Relaxed point defects in Cu2CdSiSe2S2 (Pmn21)

Each is one defect in a periodic cell, named by the atoms that it adds and removes. Nearby atoms may have rearranged, and its site needn't be the most stable one. Unless it was free, the lattice is the bulk crystal's, which may come from another functional.

One Se vacancy (Cd8Cu16S16Se15Si8, charge +2), relaxed in r2SCAN+rVV10:
63
Lattice="7.7471 6.603 -6.3938 7.7471 -6.603 -6.3938 -7.7471 6.603 -6.3938" pbc="T T T"
Se 7.742 5.624 -16.664
Cu 5.939 4.143 -15.939
Cu 9.539 4.142 -15.942
Se 7.752 1.451 -13.756
S 2.209 4.258 -13.657
S 5.604 4.356 -13.652
S 9.892 4.36 -13.654
S 2.142 10.979 -13.659
Se 3.953 0.965 -13.364
Se 11.543 0.966 -13.364
Se 3.878 7.584 -13.447
Si 3.872 5.381 -12.893
Cd 7.747 5.563 -12.846
Cu 1.979 8.897 -12.788
Cu 1.99 2.179 -12.732
Cu 5.851 2.335 -12.637
Cu 9.65 2.343 -12.634
Se 3.797 5.294 -10.604
S -1.769 8.71 -10.562
S 1.774 8.706 -10.564
Se 3.815 -1.445 -10.546
Se 11.67 -1.444 -10.548
S -1.705 2.198 -10.5
S 1.709 2.194 -10.5
S 5.999 2.32 -10.408
S 9.497 2.318 -10.406
Se 7.741 -0.894 -10.328
Se 7.747 5.628 -10.218
Cd 3.886 1.029 -9.688
Cd 11.612 1.029 -9.691
Si 7.748 1.319 -9.688
Si 0.002 1.221 -9.645
Cd 3.994 7.681 -9.562
Cu 5.853 -2.227 -9.515
Cu 9.629 -2.219 -9.517
Cu 5.75 4.412 -9.513
Cu 9.745 4.412 -9.515
Cu -2.338 3.953 -9.364
Cu 2.336 3.954 -9.367
Si 0.003 8.886 -9.448
Se 7.749 -5.17 -7.419
Se 0.001 1.403 -7.383
Se 7.748 1.379 -7.385
S 5.543 -2.345 -7.261
S 5.605 4.374 -7.263
S -2.167 4.322 -7.215
S 2.167 4.323 -7.218
Cd 7.749 -1.182 -7.142
Se 3.869 0.982 -7.051
Cd 0 5.512 -6.611
Si 3.879 -1.221 -6.499
Cd 7.746 5.593 -6.524
Cu 5.769 2.291 -6.393
Si -3.894 5.359 -6.434
Si 3.894 5.359 -6.436
Cu 5.761 -4.426 -6.338
Cu -1.959 2.247 -6.288
Cu 1.958 2.251 -6.284
Se 3.951 -1.308 -4.21
S -1.707 2.291 -4.058
S 1.711 2.293 -4.055
Si 0.002 1.243 -3.298
Cd 3.758 1.077 -3.17

One Se vacancy (Cd8Cu16S16Se15Si8), loosely relaxed in r2SCAN+rVV10:
63
Lattice="7.7471 6.603 -6.3938 7.7471 -6.603 -6.3938 -7.7471 6.603 -6.3938" pbc="T T T"
Se 7.746 5.605 -16.623
Cu 5.813 4.317 -15.901
Cu 9.678 4.319 -15.901
S 5.55 4.314 -13.654
S 9.944 4.316 -13.654
S 2.159 10.946 -13.676
S 1.985 4.468 -13.525
Se 3.907 7.568 -13.464
Se 3.877 0.98 -13.436
Se 11.613 0.981 -13.437
Si 3.824 5.357 -12.887
Cd 7.747 5.508 -12.911
Cu 5.881 2.214 -12.781
Cu 9.611 2.217 -12.779
Cu 1.96 2.318 -12.779
Cu 1.968 8.854 -12.768
Cd 0.004 5.818 -12.082
Se 3.895 -1.417 -10.588
Se 11.599 -1.418 -10.589
Se 3.853 5.311 -10.587
S -1.707 2.221 -10.512
S 1.704 2.22 -10.512
S 6.031 2.279 -10.513
S 9.462 2.278 -10.511
S -1.705 8.896 -10.538
S 1.705 8.896 -10.536
Se 7.746 -0.949 -10.285
Se 7.746 5.636 -10.27
Si 0.001 7.634 -10.024
Cd 11.589 1.049 -9.71
Cd 3.904 1.051 -9.709
Si -0.002 1.212 -9.671
Si 7.746 1.252 -9.694
Cd 3.835 7.775 -9.679
Cu 5.795 4.344 -9.539
Cu 9.697 4.345 -9.54
Cu 5.878 -2.222 -9.396
Cu 9.614 -2.219 -9.399
Cu -2.317 4.008 -9.392
Cu 2.315 4.01 -9.395
Se 0 7.902 -7.667
Se 7.746 -5.241 -7.39
Se -0.001 1.387 -7.396
Se 7.747 1.365 -7.429
S 5.587 4.343 -7.281
S -2.143 4.341 -7.232
S 2.142 4.339 -7.234
S 5.762 -2.135 -7.129
Se 3.837 0.966 -7.07
Si 3.924 -1.245 -6.493
Si -3.884 5.37 -6.481
Si 3.882 5.37 -6.482
Cd 7.746 5.507 -6.483
Cd 0 5.614 -6.506
Cu 5.784 -4.285 -6.386
Cu 5.777 2.25 -6.376
Cu -1.946 2.267 -6.271
Cu 1.943 2.268 -6.267
Se 3.894 -1.293 -4.192
S -1.711 2.304 -4.023
S 1.711 2.303 -4.02
Si -0.001 1.238 -3.276
Cd 3.913 1.171 -3.285

One Se vacancy (Cd8Cu16S16Se15Si8, charge -2), relaxed in r2SCAN+rVV10:
63
Lattice="7.7471 6.603 -6.3938 7.7471 -6.603 -6.3938 -7.7471 6.603 -6.3938" pbc="T T T"
Se 7.75 5.394 -16.855
Cu 5.841 4.252 -15.869
Cu 9.659 4.25 -15.871
Se 7.748 1.305 -13.781
S 2.197 10.88 -13.713
S 2.151 4.332 -13.596
S 5.698 4.418 -13.628
S 9.8 4.417 -13.63
Se 3.915 0.955 -13.418
Se 11.576 0.954 -13.43
Se 4.066 7.556 -13.379
Si 3.941 5.323 -12.901
Cu 1.979 2.224 -12.676
Cu 5.844 2.352 -12.714
Cu 9.651 2.353 -12.715
Cu 2.065 8.777 -12.749
Se 3.865 -1.435 -10.598
Se 11.635 -1.436 -10.597
Se 3.872 5.115 -10.604
Se 7.747 5.706 -10.525
S -1.728 8.774 -10.472
S 1.729 8.773 -10.472
S -1.699 2.11 -10.448
S 1.692 2.104 -10.436
S 6.02 2.258 -10.441
S 9.472 2.261 -10.441
Se 7.754 -0.962 -10.231
Se 0.003 5.556 -10.219
Si 7.748 1.251 -9.678
Cd 3.86 7.554 -9.685
Si 0.001 7.775 -9.676
Si -0.008 0.932 -9.638
Cd 3.872 1.028 -9.616
Cd 11.62 1.027 -9.62
Cu -1.918 4.191 -9.551
Cu 5.954 4.409 -9.568
Cu 9.543 4.414 -9.571
Cu 1.921 4.187 -9.548
Cu 5.836 -2.225 -9.447
Cu 9.669 -2.233 -9.445
Se 7.748 1.415 -7.383
Se 7.748 -5.28 -7.34
S -2.167 4.294 -7.289
S 2.174 4.287 -7.288
S 5.554 4.275 -7.318
S 5.601 -2.262 -7.204
Cd -0.02 0.771 -7.077
Se 3.675 0.96 -6.98
Cd 7.749 5.413 -6.654
Si 3.807 -1.278 -6.508
Cd 7.752 -1.049 -6.465
Si -3.876 5.337 -6.491
Si 3.881 5.337 -6.491
Cd 0.008 5.428 -6.486
Cu 5.683 2.171 -6.354
Cu 5.763 -4.377 -6.296
Cu -1.226 2.747 -5.991
Cu 1.273 2.701 -6.007
Se 3.878 -1.483 -4.212
S -1.751 2.263 -3.872
S 1.76 2.256 -3.87
Cd 3.894 0.951 -3.279
Si 0.002 1.172 -3.229

One Se vacancy (Cd8Cu16S16Se15Si8, charge -1, atomic moments summing to 0.6 μB), relaxed in r2SCAN+rVV10:
63
Lattice="7.7471 6.603 -6.3938 7.7471 -6.603 -6.3938 -7.7471 6.603 -6.3938" pbc="T T T"
Se 7.746 5.582 -16.653
Cu 5.778 4.361 -15.914
Cu 9.714 4.362 -15.916
Se 7.748 1.42 -13.935
S 5.57 4.348 -13.659
S 9.922 4.35 -13.66
S 2.159 10.939 -13.7
S 2.021 4.464 -13.586
Se 3.872 0.984 -13.472
Se 11.62 0.985 -13.473
Se 3.877 7.59 -13.444
Si 3.802 5.355 -12.93
Cd 7.746 5.532 -12.924
Cu 1.959 2.352 -12.797
Cu 1.845 8.87 -12.79
Cu 5.823 2.257 -12.735
Cu 9.671 2.26 -12.733
Cd -0.001 5.286 -10.917
Se 3.924 -1.412 -10.643
Se 11.569 -1.412 -10.642
Se 3.812 5.274 -10.614
S -1.741 2.15 -10.535
S 1.739 2.149 -10.535
S 6.031 2.284 -10.475
S 9.46 2.283 -10.473
S -1.72 8.94 -10.53
S 1.72 8.94 -10.53
Se 7.746 -0.937 -10.314
Se 7.747 5.635 -10.277
Si 0 7.777 -9.871
Cd 3.938 1.021 -9.676
Cd 11.555 1.022 -9.676
Si -0.001 1.189 -9.717
Cd 3.834 7.752 -9.722
Si 7.745 1.252 -9.624
Cu 5.778 4.369 -9.562
Cu 9.715 4.368 -9.563
Cu -2.044 4.117 -9.526
Cu 2.045 4.117 -9.526
Cu 5.883 -2.228 -9.437
Cu 9.609 -2.227 -9.438
Se 7.747 -5.222 -7.423
Se 7.747 1.13 -7.383
Se 0 1.396 -7.441
S 5.585 4.337 -7.305
S -2.123 4.351 -7.303
S 2.123 4.35 -7.304
S 5.724 -2.139 -7.191
Se 3.869 0.988 -7.05
Si 3.944 -1.248 -6.537
Si -3.87 5.37 -6.533
Si 3.868 5.371 -6.532
Cd 7.746 5.521 -6.522
Cd 0 5.641 -6.522
Cu 5.787 -4.252 -6.404
Cu 5.902 2.266 -6.397
Cu -1.948 2.276 -6.32
Cu 1.948 2.277 -6.317
Se 3.934 -1.33 -4.22
S -1.712 2.299 -4.064
S 1.711 2.298 -4.063
Cd 3.912 1.148 -3.329
Si -0.001 1.247 -3.309

One Se vacancy (Cd8Cu16S16Se15Si8, charge +1, atomic moments summing to 0.7 μB), relaxed in r2SCAN+rVV10:
63
Lattice="7.7471 6.603 -6.3938 7.7471 -6.603 -6.3938 -7.7471 6.603 -6.3938" pbc="T T T"
Se 7.746 5.656 -16.663
Cu 5.916 4.157 -15.934
Cu 9.574 4.156 -15.936
Se 7.747 1.35 -13.762
S 5.595 4.346 -13.654
S 9.902 4.345 -13.655
S 2.138 10.983 -13.663
S 2.203 4.257 -13.65
Se 3.857 7.569 -13.455
Se 3.956 0.965 -13.37
Se 11.539 0.966 -13.369
Si 3.874 5.371 -12.884
Cd 7.749 5.546 -12.881
Cu 1.971 8.913 -12.763
Cu 1.991 2.174 -12.738
Cu 5.889 2.324 -12.651
Cu 9.605 2.325 -12.65
Se 3.826 -1.433 -10.559
Se 11.666 -1.431 -10.559
Se 3.819 5.311 -10.596
S -1.751 8.671 -10.553
S 1.752 8.667 -10.552
S -1.713 2.226 -10.505
S 1.713 2.224 -10.505
S 6.003 2.317 -10.414
S 9.491 2.315 -10.413
Se 7.742 -0.913 -10.306
Se 7.746 5.628 -10.243
Cd 3.886 1.035 -9.695
Cd 11.61 1.036 -9.696
Si 0 1.243 -9.669
Si 7.747 1.313 -9.688
Cd 3.924 7.73 -9.576
Cu 5.843 -2.243 -9.512
Cu 9.644 -2.234 -9.515
Cu 5.763 4.407 -9.516
Cu 9.73 4.407 -9.519
Cu -2.369 3.965 -9.359
Cu 2.369 3.966 -9.363
Si 0 9.08 -9.355
Se 7.748 -5.182 -7.422
Se 0.001 1.408 -7.395
Se 7.749 1.401 -7.389
S 5.547 -2.346 -7.253
S 5.61 4.38 -7.266
Cd 7.749 -1.164 -7.159
S -2.181 4.292 -7.208
S 2.183 4.293 -7.212
Se 3.888 0.966 -7.061
Cd 0.001 5.472 -6.601
Si 3.875 -1.232 -6.489
Cd 7.748 5.586 -6.501
Cu 5.777 2.306 -6.372
Si -3.894 5.361 -6.444
Si 3.895 5.361 -6.444
Cu 5.758 -4.43 -6.345
Cu -1.973 2.21 -6.283
Cu 1.973 2.215 -6.279
Se 3.929 -1.293 -4.2
S -1.712 2.276 -4.055
S 1.714 2.28 -4.051
Si 0.001 1.235 -3.3
Cd 3.826 1.127 -3.183

One Se vacancy (Cd8Cu16S16Se15Si8, charge +2), relaxed in HSE06:
63
Lattice="7.7471 6.603 -6.3938 7.7471 -6.603 -6.3938 -7.7471 6.603 -6.3938" pbc="T T T"
Se 7.743 5.612 -16.675
Cu 5.932 4.168 -15.939
Cu 9.55 4.163 -15.947
Se 7.749 1.462 -13.754
S 2.151 11.001 -13.656
S 2.2 4.286 -13.64
S 5.594 4.382 -13.632
S 9.901 4.384 -13.636
Se 3.87 7.575 -13.461
Se 3.951 0.954 -13.372
Se 11.544 0.955 -13.372
Si 3.867 5.395 -12.896
Cd 7.748 5.575 -12.853
Cu 1.972 8.9 -12.796
Cu 1.984 2.175 -12.733
Cu 5.825 2.338 -12.625
Cu 9.671 2.342 -12.624
Se 3.82 -1.448 -10.582
Se 11.668 -1.445 -10.583
Se 3.772 5.296 -10.624
S -1.704 2.161 -10.479
S 1.708 2.158 -10.479
S -1.773 8.712 -10.525
S 1.778 8.703 -10.527
S 5.999 2.302 -10.38
S 9.496 2.301 -10.38
Se 7.743 -0.877 -10.305
Se 7.747 5.651 -10.238
Cd 3.891 0.994 -9.696
Cd 11.607 0.996 -9.698
Si 0.002 1.188 -9.653
Si 7.748 1.316 -9.682
Cd 4.037 7.644 -9.556
Cu 5.847 -2.209 -9.522
Cu 9.638 -2.205 -9.524
Cu 5.749 4.44 -9.537
Cu 9.744 4.44 -9.538
Si 0.003 8.746 -9.467
Cu -2.265 3.989 -9.378
Cu 2.266 3.988 -9.379
Se 7.748 -5.185 -7.436
Se 0.002 1.391 -7.409
Se 7.748 1.369 -7.396
S 5.595 4.398 -7.261
S 5.55 -2.318 -7.244
S -2.148 4.354 -7.203
S 2.148 4.354 -7.205
Cd 7.748 -1.169 -7.066
Se 3.878 0.972 -7.066
Cd 0 5.539 -6.558
Si 3.881 -1.208 -6.503
Cd 7.747 5.595 -6.522
Cu 5.776 2.296 -6.401
Si -3.886 5.362 -6.448
Si 3.886 5.363 -6.449
Cu 5.766 -4.43 -6.339
Cu -1.958 2.231 -6.303
Cu 1.96 2.234 -6.3
Se 3.974 -1.307 -4.231
S -1.701 2.28 -4.05
S 1.704 2.28 -4.048
Si 0.001 1.244 -3.3
Cd 3.716 1.041 -3.164

One Se vacancy (Cd8Cu16S16Se15Si8, charge +1, atomic moments summing to 0.7 μB), relaxed in HSE06:
63
Lattice="7.7471 6.603 -6.3938 7.7471 -6.603 -6.3938 -7.7471 6.603 -6.3938" pbc="T T T"
Se 7.746 5.651 -16.671
Cu 5.917 4.159 -15.938
Cu 9.572 4.158 -15.939
Se 7.748 1.359 -13.766
S 2.146 11 -13.65
S 2.2 4.284 -13.634
S 5.592 4.367 -13.637
S 9.905 4.366 -13.638
Se 3.858 7.559 -13.476
Se 3.957 0.951 -13.377
Se 11.539 0.952 -13.377
Si 3.875 5.383 -12.887
Cd 7.749 5.565 -12.893
Cu 1.968 8.905 -12.763
Cu 1.99 2.167 -12.739
Cu 5.884 2.318 -12.643
Cu 9.611 2.319 -12.643
Se 3.818 -1.437 -10.585
Se 11.674 -1.436 -10.585
Se 3.815 5.314 -10.617
S -1.708 2.199 -10.483
S 1.709 2.197 -10.482
S -1.744 8.644 -10.528
S 1.744 8.639 -10.527
S 6.006 2.296 -10.386
S 9.489 2.295 -10.386
Se 7.744 -0.897 -10.298
Se 7.747 5.652 -10.265
Cd 3.883 1.007 -9.709
Cd 11.612 1.008 -9.709
Si 0.001 1.219 -9.672
Si 7.747 1.3 -9.686
Cd 3.93 7.711 -9.575
Cu 5.838 -2.224 -9.521
Cu 9.65 -2.218 -9.523
Cu 5.769 4.426 -9.527
Cu 9.724 4.425 -9.529
Cu -2.317 4.003 -9.373
Cu 2.319 4.003 -9.375
Si 0 9.034 -9.361
Se 7.748 -5.187 -7.443
Se 0.001 1.403 -7.42
Se 7.748 1.389 -7.411
S 5.602 4.398 -7.255
S 5.55 -2.318 -7.237
S -2.177 4.321 -7.195
S 2.178 4.32 -7.196
Cd 7.749 -1.151 -7.105
Se 3.887 0.955 -7.081
Cd 0.001 5.484 -6.57
Si 3.874 -1.22 -6.492
Cd 7.748 5.596 -6.502
Cu 5.778 2.299 -6.372
Si -3.891 5.366 -6.448
Si 3.892 5.367 -6.448
Cu 5.759 -4.437 -6.345
Cu -1.972 2.2 -6.29
Cu 1.972 2.203 -6.287
Se 3.933 -1.29 -4.222
S -1.71 2.262 -4.039
S 1.712 2.263 -4.036
Si 0.001 1.234 -3.303
Cd 3.819 1.108 -3.181

One Se vacancy (Cd8Cu16S16Se15Si8), relaxed in HSE06:
63
Lattice="7.7471 6.603 -6.3938 7.7471 -6.603 -6.3938 -7.7471 6.603 -6.3938" pbc="T T T"
Se 7.746 5.622 -16.636
Cu 5.818 4.328 -15.899
Cu 9.674 4.331 -15.899
S 2.162 10.966 -13.661
S 5.547 4.331 -13.629
S 9.946 4.332 -13.629
S 1.995 4.497 -13.492
Se 3.913 7.55 -13.481
Se 3.879 0.969 -13.44
Se 11.613 0.969 -13.44
Si 3.831 5.369 -12.878
Cd 7.747 5.526 -12.917
Cu 5.891 2.193 -12.786
Cu 9.601 2.196 -12.785
Cu 1.954 2.312 -12.787
Cu 1.981 8.845 -12.77
Cd 0.002 5.836 -12.109
Se 3.899 -1.42 -10.611
Se 11.595 -1.421 -10.611
Se 3.845 5.315 -10.6
S -1.702 2.193 -10.496
S 1.7 2.192 -10.496
S 6.032 2.254 -10.491
S 9.46 2.254 -10.49
S -1.706 8.875 -10.519
S 1.707 8.877 -10.518
Se 7.745 -0.928 -10.289
Se 7.746 5.65 -10.283
Si 0.001 7.631 -10.043
Cd 3.906 1.025 -9.719
Cd 11.587 1.025 -9.719
Si -0.001 1.204 -9.668
Si 7.746 1.249 -9.688
Cd 3.836 7.761 -9.677
Cu 5.797 4.356 -9.546
Cu 9.695 4.357 -9.547
Cu 5.885 -2.206 -9.386
Cu 9.606 -2.203 -9.388
Cu -2.277 4.03 -9.403
Cu 2.276 4.031 -9.404
Se 0 7.88 -7.714
Se 7.746 -5.251 -7.419
Se 0 1.385 -7.411
Se 7.747 1.379 -7.437
S 5.584 4.364 -7.266
S -2.153 4.36 -7.217
S 2.152 4.359 -7.218
S 5.751 -2.106 -7.097
Se 3.832 0.947 -7.087
Si 3.915 -1.234 -6.484
Si -3.887 5.378 -6.483
Si 3.885 5.377 -6.484
Cd 7.747 5.519 -6.486
Cd 0 5.611 -6.501
Cu 5.79 -4.293 -6.394
Cu 5.765 2.241 -6.378
Cu -1.95 2.257 -6.267
Cu 1.949 2.258 -6.265
Se 3.901 -1.289 -4.206
S -1.71 2.288 -4
S 1.709 2.288 -3.998
Si -0.001 1.231 -3.284
Cd 3.911 1.157 -3.283

One Se vacancy (Cd8Cu16S16Se15Si8, charge -1, atomic moments summing to 0.5 μB), relaxed in HSE06:
63
Lattice="7.7471 6.603 -6.3938 7.7471 -6.603 -6.3938 -7.7471 6.603 -6.3938" pbc="T T T"
Se 7.746 5.597 -16.667
Cu 5.784 4.379 -15.904
Cu 9.708 4.38 -15.905
Se 7.747 1.419 -13.973
S 2.163 10.959 -13.682
S 5.573 4.367 -13.63
S 9.92 4.368 -13.631
S 2.041 4.48 -13.559
Se 3.876 0.967 -13.48
Se 11.616 0.967 -13.48
Se 3.879 7.566 -13.459
Si 3.814 5.36 -12.918
Cd 7.746 5.549 -12.926
Cu 1.959 2.337 -12.802
Cu 1.857 8.848 -12.794
Cu 5.828 2.241 -12.736
Cu 9.665 2.244 -12.734
Cd 0 5.341 -11.042
Se 3.924 -1.411 -10.66
Se 11.569 -1.411 -10.659
Se 3.8 5.28 -10.624
S -1.73 2.126 -10.515
S 1.729 2.125 -10.514
S 6.035 2.261 -10.454
S 9.457 2.261 -10.452
S -1.721 8.929 -10.509
S 1.72 8.929 -10.508
Se 7.746 -0.909 -10.323
Se 7.746 5.652 -10.293
Si 0 7.785 -9.881
Cd 3.938 1.005 -9.683
Cd 11.555 1.006 -9.683
Si -0.001 1.179 -9.712
Cd 3.836 7.738 -9.72
Si 7.746 1.253 -9.615
Cu 5.781 4.381 -9.567
Cu 9.712 4.382 -9.568
Cu -2.027 4.122 -9.523
Cu 2.026 4.122 -9.523
Cu 5.891 -2.219 -9.428
Cu 9.601 -2.217 -9.429
Se 0 1.393 -7.456
Se 7.747 -5.236 -7.448
Se 7.747 1.12 -7.391
S -2.132 4.378 -7.282
S 2.132 4.377 -7.282
S 5.583 4.356 -7.286
S 5.705 -2.123 -7.165
Se 3.866 0.963 -7.065
Si 3.932 -1.242 -6.524
Si -3.874 5.376 -6.529
Si 3.873 5.377 -6.529
Cd 7.747 5.532 -6.523
Cd 0 5.656 -6.53
Cu 5.787 -4.267 -6.409
Cu 5.889 2.243 -6.4
Cu -1.956 2.266 -6.325
Cu 1.955 2.267 -6.323
Se 3.946 -1.323 -4.231
S -1.71 2.276 -4.05
S 1.709 2.276 -4.048
Cd 3.91 1.134 -3.327
Si -0.001 1.238 -3.314

One Se vacancy (Cd8Cu16S16Se15Si8, charge -2), relaxed in HSE06:
63
Lattice="7.7471 6.603 -6.3938 7.7471 -6.603 -6.3938 -7.7471 6.603 -6.3938" pbc="T T T"
Se 7.747 5.58 -16.617
Cu 5.732 4.458 -15.856
Cu 9.763 4.46 -15.857
Se 7.747 1.416 -14.091
S 2.149 10.985 -13.688
S 5.539 4.371 -13.583
S 9.955 4.371 -13.583
S 2.004 4.472 -13.56
Se 3.881 0.96 -13.49
Se 11.611 0.96 -13.49
Se 3.861 7.551 -13.422
Si 3.77 5.351 -12.855
Cd 7.747 5.53 -12.903
Cu 5.862 2.215 -12.764
Cu 9.631 2.218 -12.762
Cu 1.96 2.33 -12.756
Cu 1.853 8.876 -12.795
Cd -0.004 5.509 -11.259
Se 3.974 -1.396 -10.655
Se 11.52 -1.396 -10.655
Se 3.611 5.183 -10.579
S -1.755 2.099 -10.472
S 1.752 2.101 -10.472
S 6.027 2.271 -10.467
S 9.464 2.272 -10.466
S -1.772 9.042 -10.51
S 1.77 9.042 -10.51
Se 7.746 -0.894 -10.45
Se 7.746 5.622 -10.262
Si -0.001 7.873 -10.06
Cd 3.935 1.011 -9.654
Cd 11.554 1.011 -9.654
Si -0.001 1.171 -9.718
Si 7.745 1.244 -9.66
Cd 3.794 7.663 -9.746
Cu 5.692 4.408 -9.594
Cu 9.799 4.41 -9.594
Cu -1.309 4.173 -9.463
Cu 1.306 4.176 -9.464
Cu 5.959 -2.219 -9.434
Cu 9.535 -2.218 -9.437
Se 7.747 -5.246 -7.418
Se 7.747 1.126 -7.419
Se 0 1.367 -7.444
S -2.179 4.317 -7.286
S 2.178 4.317 -7.287
S 5.597 4.383 -7.294
S 5.744 -2.131 -7.163
Se 3.886 0.948 -7.027
Cd -0.001 5.611 -6.758
Si 3.977 -1.252 -6.462
Si -3.869 5.369 -6.526
Si 3.868 5.369 -6.526
Cd 7.747 5.526 -6.47
Cu 5.786 -4.275 -6.363
Cu 5.894 2.273 -6.402
Cu -1.952 2.241 -6.296
Cu 1.951 2.242 -6.296
Se 4.134 -1.42 -4.185
S -1.719 2.24 -4.016
S 1.718 2.239 -4.016
Cd 3.951 1.06 -3.351
Si -0.001 1.212 -3.286
